Relaxed structures: amorphous Nb54Hf46 oxide

A learned potential made each cell by melting and quenching, and DFT then relaxed it at 0 K.

A cell of the glass, with its volume free (Hf14Nb16O68), relaxed in r2SCAN+rVV10:
98
Lattice="11.1283 0 0 0 11.1283 0 0 0 11.1283" pbc="T T T"
O 5.745 6.494 0.031
O 9.031 7.069 0.141
O 2.969 8.713 0.095
O 3.071 0.639 0.198
Hf 4.669 4.765 0.553
O 0.534 7.451 0.865
O 10.46 2.545 0.983
O 3.983 2.996 1.013
Hf 3.987 10.159 1.088
O 10.666 10.81 1.204
O 3.148 5.778 1.331
Nb 8.147 3.599 1.644
O 5.49 0.271 1.724
O 6.372 3.916 1.655
Hf 2.411 7.495 1.686
O 8.211 1.307 1.852
O 8.692 5.263 1.961
Hf 8.275 7.423 2.034
O 7.924 9.36 2.073
Nb 10.111 0.926 2.27
O 4.22 8.444 2.344
O 2.643 10.528 2.55
Hf 7.114 10.977 2.842
O 6.518 6.999 2.875
O 0.634 1.458 3.284
O 9.19 3.03 3.349
O 1.648 7.687 3.546
O 9.427 7.292 3.598
O 9.391 11.029 3.814
Nb 5.204 7.772 3.899
Nb 1.889 0.288 3.95
O 4.239 6.155 4.16
O 6.177 9.54 4.193
O 6.573 1.295 4.28
O 0.869 10.182 4.913
Nb 9.326 3.693 5.034
O 2.141 3.638 5.118
O 8.025 5.138 5.088
O 10.637 5.116 5.145
O 3.637 8.799 5.088
O 3.06 0.926 5.222
Nb 1.921 8.206 5.33
Nb 9.737 6.807 5.41
Hf 3.396 5.102 5.624
Hf 9.879 10.084 5.558
O 8.554 8.623 5.68
O 10.673 2.443 5.781
O 6.136 7.412 5.806
O 10.982 8.158 5.796
Nb 6.77 1.383 6.076
O 2.146 6.493 6.1
O 8.019 10.998 6.118
O 8.073 2.738 6.15
Hf 6.719 9.343 6.198
O 5.418 10.953 6.443
Nb 1.108 3.086 6.593
O 5.106 2.372 6.761
O 5.046 5.111 6.765
Hf 6.998 5.776 6.777
O 8.931 6.419 7.049
Hf 3.824 0.807 7.096
O 1.921 8.791 7.326
O 2.858 4.146 7.547
O 10.388 10.645 7.457
O 1.817 1.597 7.551
O 0.395 4.338 7.744
O 6.917 4.036 8.091
O 7.055 1.144 8.276
O 6.636 9.446 8.255
Hf 4.767 3.785 8.374
O 6.854 6.664 8.583
O 3.246 10.67 8.556
O 9.433 2.678 8.826
O 4.257 8.036 8.941
Nb 2.506 8.773 9.028
O 3.979 1.94 9.113
Hf 1.79 4.963 9.156
Nb 7.596 2.711 9.291
Nb 10.473 10.393 9.263
O 1.547 6.987 9.411
O 10.385 8.492 9.377
Hf 2.071 0.993 9.654
Nb 6.917 10.642 9.724
O 3.737 4.929 9.796
Nb 5.956 7.673 9.775
O 1.234 10.154 9.796
O 11.123 1.126 9.864
O 1.459 3.099 10.042
O 8.82 10.737 10.022
O 5.782 3.456 10.187
Nb 10.614 3.02 10.337
O 11.001 5.057 10.25
O 5.157 10.681 10.437
Nb 10.688 6.994 10.537
O 6.965 1.351 10.659
O 6.975 8.94 10.721
O 8.545 3.604 10.858
Hf 4.935 1.681 11.092

A cell of the glass, with its volume free (Hf14Nb16O68), relaxed in r2SCAN+rVV10:
98
Lattice="10.6611 0 0 0 10.6611 0 0 0 10.6611" pbc="T T T"
Nb 2.666 2.908 0.117
O 7.55 3.553 0.145
Nb 7.509 5.394 0.103
O 2.278 7.512 0.239
O 4.451 4.06 0.343
O 7.703 9.244 0.317
O 8.831 1.106 0.554
O 9.303 5.391 0.73
O 10.536 9.589 0.824
O 3.296 1.402 0.91
Hf 9.562 3.284 0.905
O 0.885 2.788 1.041
O 7.467 7.095 1.061
Nb 9.358 7.747 1.075
Hf 5.927 8.551 1.354
O 6.055 10.556 1.476
O 6.376 5.019 1.741
O 4.05 6.428 1.767
O 0.281 7.249 2.042
O 3.76 9.269 1.951
Nb 9.718 0.226 2.147
O 2.884 3.768 2.055
Hf 2.554 7.651 2.266
Hf 4.341 0.542 2.442
Nb 4.875 4.158 2.397
O 0.718 0.661 2.647
O 5.321 2.415 2.639
O 8.868 9.094 2.564
O 9.108 2.11 2.704
O 10.486 4.299 2.733
Hf 1.533 2.627 3.112
O 6.088 7.941 3.242
O 1.819 6.175 3.589
Nb 10.505 5.872 3.679
O 8.854 6.834 3.745
O 3.012 1.363 3.844
O 9.08 0.1 4.117
O 4.563 4.912 4.128
O 3.53 7.704 4.18
O 4.824 10.209 4.218
Nb 8.978 8.688 4.516
O 7.5 3.147 4.565
O 2.099 3.97 4.605
O 0.149 8.24 4.649
Nb 8.938 1.976 4.729
O 0.158 2.369 4.713
Nb 5.222 8.353 4.811
Nb 3.095 5.743 5.024
O 10.421 5.085 5.356
O 7.235 8.648 5.374
Hf 3.804 0.594 5.74
O 5.328 1.983 5.852
O 4.925 6.719 5.951
O 7.875 1.146 6.226
O 1.973 6.93 6.214
Hf 1.068 3.355 6.286
O 7.401 5.218 6.315
O 2.126 9.947 6.278
Nb 6.702 3.039 6.376
O 9.342 9.469 6.358
O 2.527 1.98 6.564
O 9.116 3.279 6.598
Hf 0.626 8.618 6.644
O 5.162 9.476 6.551
O 2.886 4.712 6.756
O 9.667 7.051 6.866
Nb 9.166 5.37 7.172
Hf 7.391 9.674 7.226
O 0.291 1.631 7.259
O 5.473 4.103 7.513
Hf 6.008 6.143 7.563
O 3.867 0.415 7.822
O 0.447 4.769 7.774
O 6.805 7.9 7.946
Nb 2.042 5.893 8.018
Nb 1.924 0.637 8.062
Hf 9.218 1.904 8.189
O 7.159 2.55 8.255
O 0.457 9.959 8.333
O 3.873 6.929 8.374
O 1.135 7.518 8.382
Hf 4.447 9.153 8.545
O 8.459 0.109 8.74
O 8.212 5.514 8.812
O 6.12 10.203 8.896
O 3.868 2.782 9.079
Nb 5.573 3.249 9.414
O 2.712 9.757 9.406
O 1.672 1.783 9.488
O 9.823 3.023 9.617
O 5.794 5.494 9.601
O 2.423 5.031 9.717
O 9.862 7.684 10.02
Hf 0.991 8.82 9.96
O 4.978 8.09 10.323
Nb 7.249 0.271 10.356
O 5.92 1.683 10.388
Hf 3.948 6.239 10.436

A cell of the glass, with its volume free (Hf14Nb16O68), relaxed in r2SCAN+rVV10:
98
Lattice="11.1141 0 0 0 11.1141 0 0 0 11.1141" pbc="T T T"
O 4.452 5.51 0.134
O 4.39 0.614 0.186
O 1.511 1.404 0.228
Hf 8.085 7.55 0.447
Nb 6.355 4.938 0.507
Hf 6.222 1.229 0.706
O 5.739 3.175 0.842
O 2.23 3.788 1.153
O 7.943 5.68 1.154
O 2 7.979 1.35
O 4.322 9.23 1.37
O 9.683 8.062 1.53
O 0.498 10.258 1.571
O 7.856 1.749 1.816
O 6.803 8.306 1.776
Nb 2.108 2.01 1.985
Nb 2.321 9.535 2.325
O 2.793 0.291 2.351
O 5.674 5.462 2.407
O 6.148 10.997 2.607
O 0.453 1.915 2.669
O 9.078 10.748 2.654
Nb 5.568 9.245 2.803
Nb 10.213 9.343 2.751
O 3.619 2.769 3.123
Nb 7.877 1.084 3.53
O 0.989 9.104 3.699
O 3.647 9.181 3.773
O 6.367 2.063 4.149
Nb 5.694 5.957 4.132
O 5.758 7.996 4.322
O 9.223 1.956 4.45
O 9.685 8.729 4.434
O 0.425 6.349 4.537
Nb 4.637 2.75 4.647
O 1.161 3.713 4.612
O 3.824 6.278 4.627
Hf 0.097 2.107 4.655
O 7.643 6.207 4.652
O 7.697 10.63 4.878
O 1.07 0.477 5.075
O 5.75 4.369 5.071
Hf 1.921 5.398 5.347
O 4.196 1.133 5.368
Hf 0.289 8.114 5.402
Hf 3.903 8.299 5.69
O 3.444 3.82 5.986
O 2.129 7.473 6.076
O 9.482 4.528 6.173
O 5.462 9.667 6.198
Nb 8.509 6.143 6.262
Nb 7.398 9.751 6.436
O 9.971 7.304 6.721
O 3.057 10.042 6.652
O 0.051 1.99 6.852
O 7.344 7.821 6.882
Hf 1.405 0.035 6.97
Hf 4.727 0.253 7.096
O 0.73 4.978 7.089
O 0.275 9.5 7.055
O 4.747 7.091 7.247
O 6.811 0.04 7.618
O 5.463 2.213 7.605
Nb 10.281 3.436 7.552
O 7.452 5.574 7.729
O 8.876 9.827 7.731
O 2.97 1.453 7.784
O 8.524 2.785 7.902
Hf 3.808 3.439 7.905
Nb 6.168 7.035 8.395
O 1.219 7.491 8.589
Hf 10.244 8.422 8.553
O 5.403 4.477 8.651
Nb 6.875 3.126 8.768
O 2.623 4.869 8.799
Nb 0.681 5.701 8.889
O 1.067 0.304 9.047
O 6.182 8.876 8.984
O 4.328 10.753 9.002
O 10.929 3.858 9.222
O 10.083 6.45 9.204
Hf 7.799 10.558 9.42
Hf 2.896 0.918 9.867
O 6.868 1.498 9.879
O 3.465 2.875 9.98
O 3.948 7.989 10.015
O 8.651 8.663 9.951
O 7.455 4.052 10.243
O 0.163 9.101 10.195
O 9.394 0.249 10.276
O 6.59 6.597 10.315
Hf 1.963 8.102 10.469
Nb 4.726 9.64 10.498
O 1.537 5.978 10.703
Nb 2.966 4.605 10.788
O 2.599 10.036 10.78
Hf 0.113 11.013 10.795
O 6.535 10.301 11.032

A cell of the glass, with its volume free (Hf14Nb16O68), relaxed in r2SCAN+rVV10:
98
Lattice="10.7356 0 0 0 10.7356 0 0 0 10.7356" pbc="T T T"
Nb 4.121 0.142 0.137
Hf 1.198 9.128 0.145
O 0.368 4.692 0.167
O 5.87 5.059 0.213
O 6.431 0.226 0.433
Hf 9.749 6.166 0.697
O 4.664 8.842 0.839
O 10.605 10.576 0.892
O 10.315 8.111 1.048
Hf 1.025 1.519 1.258
O 10.138 2.694 1.393
O 6.443 2.7 1.551
O 2.335 10.085 1.598
O 7.682 8.895 1.718
Nb 6.767 4.529 1.862
O 4.434 0.568 2.017
O 8.1 6.177 2.027
Nb 9.372 9.651 2.009
O 2.09 3.054 2.122
O 8.517 0.626 2.364
Hf 6.458 0.866 2.459
O 0 5.674 2.474
Hf 3.949 9.314 2.756
O 2.841 5.759 2.884
O 8.338 3.991 2.961
Nb 1.484 4.427 3.129
O 5.503 4.988 3.056
O 0.36 1.129 3.221
Hf 9.289 2.316 3.425
O 4.75 7.611 3.579
O 10.242 9.36 3.597
O 5.794 9.877 3.559
Hf 9.123 5.817 3.82
O 7.166 1.862 4.034
O 2.448 9.238 4.115
O 10.666 3.79 4.226
Nb 4.075 5.676 4.433
O 8.075 7.641 4.431
Nb 1.306 10.687 4.434
O 2.611 4.112 4.731
Nb 6.28 8.291 4.696
O 2.641 1.176 4.752
O 10.549 7.019 4.802
O 8.109 5.05 5.327
O 5.75 6.469 5.423
O 2.851 6.715 5.448
O 8.02 10.131 5.366
O 9.259 2.072 5.544
O 4.874 4.163 5.521
Hf 9.558 8.822 5.567
O 5.157 1.136 5.94
Hf 7.298 1.215 5.927
O 0.23 10.35 5.862
Hf 3.589 2.493 5.97
Nb 1.099 6.636 6.249
O 5.657 9.09 6.197
Nb 6.627 4.846 6.433
O 10.678 5.103 6.451
O 1.315 2.398 6.734
O 6.93 3.095 6.671
Nb 10.41 3.282 6.66
O 0.345 8.07 7.067
O 8.599 8.272 7.278
Hf 4.757 10.377 7.458
O 3.168 0.82 7.651
O 3.654 3.313 7.826
O 8.019 5.543 7.848
O 1.927 5.96 7.849
O 3.775 8.377 7.849
O 6.7 0.663 7.931
O 9.268 2.902 8.121
O 5.609 5.267 8.146
O 0.644 3.882 8.635
Hf 2.097 2.233 8.776
Nb 9.549 8.285 8.86
O 0.201 9.46 9.191
O 6.619 3.351 9.282
Nb 7.138 5.683 9.424
O 5.245 9.831 9.376
Hf 4.614 4.02 9.476
O 10.545 6.651 9.487
Nb 6.857 1.539 9.632
Nb 1.699 5.506 9.612
O 5.877 7.356 9.612
Nb 3.951 7.901 9.563
O 8.328 9.618 9.635
O 3.695 5.903 9.668
O 2.907 9.627 9.874
O 0.415 1.769 9.952
O 4.837 1.799 9.977
Nb 9.933 3.216 10.009
O 2.659 3.768 10.096
O 8.216 7.202 10.194
O 8.526 1.837 10.291
O 2.09 7.327 10.523
O 2.574 1.233 10.612
O 8.511 4.655 10.556
Hf 6.81 8.886 10.627

A cell of the glass, with its volume free (Hf13Nb18O71), relaxed in r2SCAN+rVV10:
102
Lattice="11.3363 0 0 0 11.3363 0 0 0 11.3363" pbc="T T T"
O 7.08 10.868 0.107
Hf 8.617 3.28 0.169
O 6.608 7.36 0.222
O 9.967 4.74 0.28
Hf 11.006 0.417 0.38
O 0.398 2.489 0.633
Nb 5.415 3.661 0.672
O 3.428 3.624 0.948
O 1.343 5.198 1.037
O 4.831 5.77 1.016
Hf 7.831 9.092 1.029
O 7.119 4.561 1.131
O 9.716 9.981 1.114
O 1.092 10.473 1.105
O 5.325 1.76 1.245
O 2.737 1.259 1.67
Nb 11.069 4.301 1.75
Nb 2.958 5.523 1.851
O 9.458 3.011 2.001
O 8.428 7.406 1.969
Hf 6.661 6.36 2.151
O 2.907 7.363 2.282
O 5.929 8.47 2.277
O 10.827 0.707 2.498
O 7.824 10.323 2.749
Nb 1.832 10.913 2.723
O 5.141 3.665 2.761
O 10.625 5.852 2.777
O 3.413 9.905 2.763
Nb 4.071 1.952 2.925
Hf 10 10.205 3.138
Nb 4.349 8.314 3.206
O 0.273 3.293 3.308
O 5.205 0.639 3.539
O 2.748 4.779 3.474
O 4.986 6.327 3.526
Hf 10.035 2.2 3.804
O 0.632 10.044 3.8
O 7.813 2.086 3.87
O 7.588 6.1 3.908
Nb 9.356 6.669 3.88
Hf 7.099 0.245 4.067
O 2.546 0.962 4.085
O 9.665 8.485 4.063
O 9.233 4.089 4.51
O 9.276 0.141 4.596
Nb 4.481 4.72 4.622
O 3.946 2.816 4.763
O 4.673 8.774 4.961
O 6.203 4.348 5.272
Nb 7.811 3.395 5.45
O 9.988 6.434 5.662
O 7.166 10.546 5.776
Nb 3.096 1.209 6.005
O 9.898 2.079 6.012
O 3.744 5.667 5.967
O 1.353 6.669 6.003
O 4.54 0.108 6.323
O 7.342 1.679 6.425
Nb 8.911 0.167 6.613
Hf 5.462 9.622 6.615
O 1.757 0.217 6.707
O 6.957 8.246 6.941
O 10.537 10.767 7.015
Nb 11.165 6.509 7.138
O 2.983 2.626 7.227
O 8.318 3.915 7.201
Nb 2.787 6.845 7.358
O 3.808 8.402 7.477
O 11.192 4.773 7.661
Hf 10.207 3.038 7.867
O 5.581 3.336 7.969
O 9.667 7.505 8.089
O 8.267 10.183 8.098
O 9.01 1.217 8.315
O 0.35 1.917 8.345
Hf 0.619 0.002 8.435
O 1.241 7.198 8.393
Nb 8.016 8.208 8.436
Hf 7.263 2.593 8.501
O 3.58 5.635 8.534
O 5.318 10.004 8.635
Hf 3.805 3.6 8.743
O 2.127 10.032 8.951
O 6.703 6.851 9.079
O 6.797 0.724 9.26
O 8.944 3.423 9.511
Nb 3.761 9.482 9.524
O 2.04 3.633 9.912
O 10.421 10.848 9.857
Nb 8.453 11.098 9.917
O 4.045 2.024 10.167
O 5.13 4.617 10.266
O 3.98 7.734 10.301
O 8.25 9.074 10.255
O 1.349 0.758 10.413
Nb 5.418 6.522 10.381
Hf 5.509 0.701 10.843
O 6.693 2.692 10.761
O 4.136 10.578 10.976
O 9.117 1.232 11.175
Nb 2.127 2.333 11.155

A cell of the glass, with its volume free (Hf14Nb16O68), relaxed in r2SCAN+rVV10:
98
Lattice="11.0475 0 0 0 11.0475 0 0 0 11.0475" pbc="T T T"
O 6.076 6.285 0.153
O 4.241 1.784 0.296
Nb 5.605 0.218 0.389
O 8.568 5.758 0.421
O 1.523 8.83 0.439
O 8.595 2.904 0.621
O 10.901 6.445 1.034
Hf 10.035 4.478 1.131
O 3.992 10.476 1.063
Nb 2.55 0.736 1.206
O 6.774 0.727 1.695
Nb 0.812 7.761 1.755
Nb 7.287 6.244 1.884
O 9.685 0.072 2.133
O 10.45 2.628 2.091
Hf 8.545 1.65 2.197
O 2.133 2.38 2.185
O 8.425 4.783 2.642
O 1.54 10.803 2.631
O 8.052 7.709 2.695
O 0.247 4.724 2.841
O 10.665 8.664 2.949
O 1.987 6.942 2.968
O 6.079 5.643 3.071
O 3.902 0.959 3.327
Nb 0.719 2.925 3.421
O 2.63 4.286 3.572
Nb 10.701 10.534 3.638
O 5.464 3.231 3.755
O 7.969 2.295 3.973
Nb 3.738 2.796 3.952
O 10.499 1.491 4.345
Hf 7.205 4.261 4.316
Nb 1.305 5.762 4.362
Hf 9.083 7.808 4.477
Hf 2.697 10.835 4.488
O 10.822 6.717 4.64
O 9.216 9.923 4.649
O 1.947 1.826 4.781
O 3.217 8.921 4.908
O 8.017 6.164 4.971
O 0.858 10.368 5.089
O 0.703 4.015 5.176
O 8.712 3.812 5.694
Hf 9.069 1.847 5.83
O 2.53 6.152 5.8
O 7.431 8.464 5.79
O 3.569 3.353 5.885
O 5.925 4.826 5.905
O 7.601 0.452 5.992
O 3.629 0.3 6.217
O 4.824 6.956 6.359
Hf 6.804 6.639 6.506
Nb 3.226 8.049 6.521
O 9.763 8.338 6.597
Hf 1.61 2.779 6.653
Nb 8.395 10.004 6.676
Hf 4.096 5.047 6.857
O 10.69 2.661 7.04
O 10.759 5.856 7.303
O 9.904 11.028 7.299
O 1.616 8.247 7.444
Hf 9.546 4.326 7.468
O 4.304 9.251 7.639
O 7.872 5.461 7.689
O 8.265 2.44 7.838
O 1.643 1.146 7.853
Nb 3.517 0.263 8.056
O 2.126 4.184 8.09
Nb 10.523 7.556 8.138
O 7.343 9.699 8.225
O 4.148 2.039 8.369
O 3.329 6.604 8.415
O 5.05 4.821 8.614
O 6.217 7.195 8.769
Hf 0.243 0.106 8.992
O 2.31 10.249 9.114
O 9.074 7.229 9.18
Nb 5.799 9.124 9.194
O 0.021 9.184 9.203
O 4.903 10.847 9.416
O 9.308 4.191 9.499
O 0.83 6.633 9.462
Hf 2.154 8.266 9.636
Nb 8.329 2.389 9.72
Hf 7.652 5.757 9.695
O 9.748 1.133 9.819
Hf 5.04 2.997 9.848
Nb 1.804 5.015 9.84
O 6.838 3.903 9.998
Nb 4.493 6.256 10.001
O 6.612 1.479 10.14
O 4.242 8.237 10.135
O 3.631 4.4 10.509
O 1.378 0.747 10.898
O 0.642 4.1 10.871
O 2.743 6.513 10.906
O 6.47 9.581 10.888
